Relaxed structures: Fm-3m Li2S(110) on Pnma CaSnO3(001)

2 cells of Li2S(110) on 1 of CaSnO3(001), with [001] along [100]; the film is strained by +0.4% and −1.5% in the plane and +0.2% along its normal. The learned potential PET-MAD placed the film on the substrate, for up to three pairs of terminations. DFT then relaxed up to 6 Å on each side of the interface, with the rest of the substrate held and the rest of the film rigid, and the same atoms of each slab alone.

The interface (14 Ca, 36 Li, 42 O, 18 S and 14 Sn atoms), relaxed in r2SCAN+rVV10:
124
Lattice="5.6828 0 0 0 7.8854 0 0 0 50.4" pbc="T T F"
O 1.856 0.077 7.285
O 1.857 3.865 7.286
O 5.346 5.914 7.5
Ca 2.968 5.916 7.765
Ca 2.935 1.973 8.035
Sn 0.146 4.022 8.229
Sn 0.145 7.806 8.227
O 5.314 1.972 8.296
O 3.999 4.301 9.213
O 4.001 7.527 9.213
O 1.009 4.285 10.025
O 1.01 7.541 10.024
O 2.567 1.97 10.306
Sn 2.828 3.944 10.899
Ca 5.336 5.914 10.912
Sn 2.829 7.883 10.899
Ca 0.265 1.972 10.994
O 3.052 5.915 11.473
O 4.504 0.44 12.025
O 4.503 3.503 12.026
O 1.7 0.425 12.593
O 1.7 3.517 12.593
O 0.218 5.914 13.11
Ca 3.147 1.971 13.602
Sn 0 0 13.68
Sn 0 3.943 13.68
Ca 2.535 5.914 13.757
O 5.465 1.971 14.249
O 3.982 4.368 14.766
O 3.982 7.46 14.766
O 1.141 4.368 15.348
O 1.141 7.46 15.348
O 2.624 1.971 15.865
Sn 2.841 0 16.435
Sn 2.841 3.943 16.435
Ca 5.377 5.914 16.357
Ca 0.306 1.971 16.512
O 3.059 5.914 17.005
O 4.542 0.425 17.521
O 4.542 3.517 17.521
O 1.7 0.425 18.103
O 1.7 3.517 18.103
O 0.218 5.914 18.62
Ca 3.147 1.971 19.112
Sn 0 0 19.19
Sn 0 3.943 19.19
Ca 2.535 5.914 19.267
O 5.465 1.971 19.759
O 3.982 4.368 20.276
O 3.982 7.46 20.276
O 1.162 4.378 20.841
O 1.136 7.464 20.867
O 2.607 1.963 21.382
Sn 2.844 3.928 21.933
Ca 5.388 5.894 21.861
Sn 2.839 7.881 21.948
Ca 0.294 1.953 22.029
O 3.076 5.909 22.475
O 4.612 3.599 22.903
O 4.528 0.41 23.034
O 1.705 3.511 23.643
O 1.704 0.418 23.651
O 0.37 5.926 24.143
Sn 5.667 0.005 24.714
Ca 3.09 1.947 24.703
Sn 5.631 3.977 24.659
Ca 2.677 5.806 24.691
O 5.393 1.987 25.164
O 3.89 4.134 25.588
O 4.128 7.246 25.804
Li 0.041 2.307 27.023
S 1.279 0.36 27.107
S 1.146 4.489 27.069
Li 5.38 6.413 27.084
Li 3.316 3.675 27.175
Li 3.052 6.909 27.22
Li 5.509 0.523 29.116
Li 2.633 0.665 29.141
S 4.096 2.568 29.13
Li 5.505 4.501 29.145
S 4.077 6.465 29.246
Li 2.587 4.587 29.295
S 1.229 0.603 31.169
Li 2.668 2.561 31.184
Li 5.48 2.558 31.163
S 1.22 4.534 31.203
Li 2.651 6.534 31.209
Li 5.49 6.507 31.2
Li 2.646 0.598 33.202
Li 5.493 0.598 33.202
S 4.07 2.569 33.201
Li 2.646 4.541 33.202
Li 5.493 4.541 33.202
S 4.07 6.512 33.201
S 1.229 0.598 35.207
Li 2.652 2.569 35.208
Li 5.487 2.57 35.208
S 1.229 4.541 35.207
Li 2.652 6.512 35.208
Li 5.487 6.512 35.208
Li 2.646 0.598 37.214
Li 5.493 0.598 37.214
S 4.07 2.569 37.214
Li 2.646 4.541 37.214
Li 5.493 4.541 37.214
S 4.07 6.512 37.214
S 1.228 0.598 39.189
Li 2.651 2.57 39.209
Li 5.487 2.569 39.208
S 1.228 4.541 39.189
Li 2.651 6.513 39.209
Li 5.487 6.512 39.208
Li 2.62 0.597 41.201
Li 5.507 0.597 41.197
S 4.067 2.569 41.244
Li 2.62 4.54 41.201
Li 5.507 4.54 41.197
S 4.067 6.512 41.244
Li 2.498 2.569 43.113
Li 5.632 2.57 43.112
Li 2.498 6.512 43.113
Li 5.632 6.513 43.112
S 1.224 0.597 43.173
S 1.224 4.54 43.173

The strained slab of Fm-3m Li2S(110) alone (36 Li and 18 S atoms), relaxed in r2SCAN+rVV10:
54
Lattice="5.6828 0 0 0 7.8854 0 0 0 30.24" pbc="T T F"
S 1.236 0.596 7.154
Li 2.509 2.569 7.215
Li 5.643 2.57 7.215
S 1.236 4.539 7.154
Li 2.509 6.511 7.215
Li 5.643 6.512 7.215
Li 2.634 0.596 9.128
Li 5.521 0.596 9.13
S 4.079 2.568 9.084
Li 2.634 4.539 9.128
Li 5.521 4.539 9.13
S 4.079 6.511 9.084
S 1.239 0.597 11.139
Li 2.661 2.568 11.119
Li 5.497 2.569 11.119
S 1.239 4.54 11.139
Li 2.661 6.511 11.119
Li 5.497 6.511 11.119
Li 2.657 0.597 13.114
Li 5.504 0.597 13.114
S 4.081 2.568 13.114
Li 2.657 4.54 13.114
Li 5.504 4.54 13.114
S 4.081 6.511 13.114
S 1.24 0.597 15.12
Li 2.663 2.568 15.12
Li 5.498 2.568 15.12
S 1.24 4.54 15.12
Li 2.663 6.511 15.12
Li 5.498 6.511 15.12
Li 2.657 0.597 17.126
Li 5.504 0.597 17.126
S 4.081 2.568 17.126
Li 2.657 4.54 17.126
Li 5.504 4.54 17.126
S 4.081 6.511 17.126
S 1.238 0.597 19.102
Li 2.662 2.569 19.121
Li 5.498 2.568 19.121
S 1.238 4.54 19.102
Li 2.662 6.511 19.121
Li 5.498 6.511 19.121
Li 2.631 0.596 21.114
Li 5.518 0.596 21.11
Li 2.631 4.539 21.114
Li 5.518 4.539 21.11
S 4.078 2.568 21.157
S 4.078 6.511 21.157
Li 2.509 2.568 23.025
Li 5.643 2.569 23.025
Li 2.509 6.511 23.025
Li 5.643 6.512 23.025
S 1.235 0.596 23.086
S 1.235 4.539 23.086
